Relaxed surfaces of GaFO (Pmmn)

Miller indices refer to the conventional cell with roughly a = 3.8 Å, b = 3.0 Å, c = 5.8 Å. A slab's termination, or an adsorbate's site, needn't be the most stable one. Unless it was free, the lattice is the bulk crystal's, which may come from another functional.

A (001) slab (6 F, 6 Ga and 6 O atoms), relaxed in r2SCAN+rVV10:
18
Lattice="3.0256 0 0 0 3.8131 0 0 0 29.8901" pbc="T T F"
F 0.756 0.953 7.264
Ga 2.269 0.953 8.467
O 2.269 2.86 8.85
O 0.756 0.953 9.835
Ga 0.756 2.86 10.218
F 2.269 2.86 11.422
F 0.756 0.953 12.864
Ga 2.269 0.953 14.069
O 2.269 2.86 14.457
O 0.756 0.953 15.433
Ga 0.756 2.86 15.822
F 2.269 2.86 17.026
F 0.756 0.953 18.468
Ga 2.269 0.953 19.672
O 2.269 2.86 20.055
O 0.756 0.953 21.04
Ga 0.756 2.86 21.423
F 2.269 2.86 22.627

A (001) slab (8 F, 8 Ga and 8 O atoms), relaxed in r2SCAN+rVV10 with the first 10 atoms held:
24
Lattice="3.0256 0 0 0 3.8131 0 0 0 35.7246" pbc="T T F"
Ga 2.269 0.953 14.039
O 2.269 2.86 14.455
O 0.756 0.953 15.435
Ga 0.756 2.86 15.851
F 2.269 2.86 17.086
F 0.756 0.953 18.639
Ga 2.269 0.953 19.874
O 2.269 2.86 20.289
O 0.756 0.953 21.27
Ga 0.756 2.86 21.685
F 0.756 0.953 7.252
Ga 2.269 0.953 8.455
O 2.269 2.86 8.837
O 0.756 0.953 9.822
Ga 0.756 2.86 10.206
F 2.269 2.86 11.409
F 0.756 0.953 12.84
F 2.269 2.86 22.885
F 0.756 0.953 24.316
Ga 2.269 0.953 25.519
O 2.269 2.86 25.902
O 0.756 0.953 26.888
Ga 0.756 2.86 27.27
F 2.269 2.86 28.473
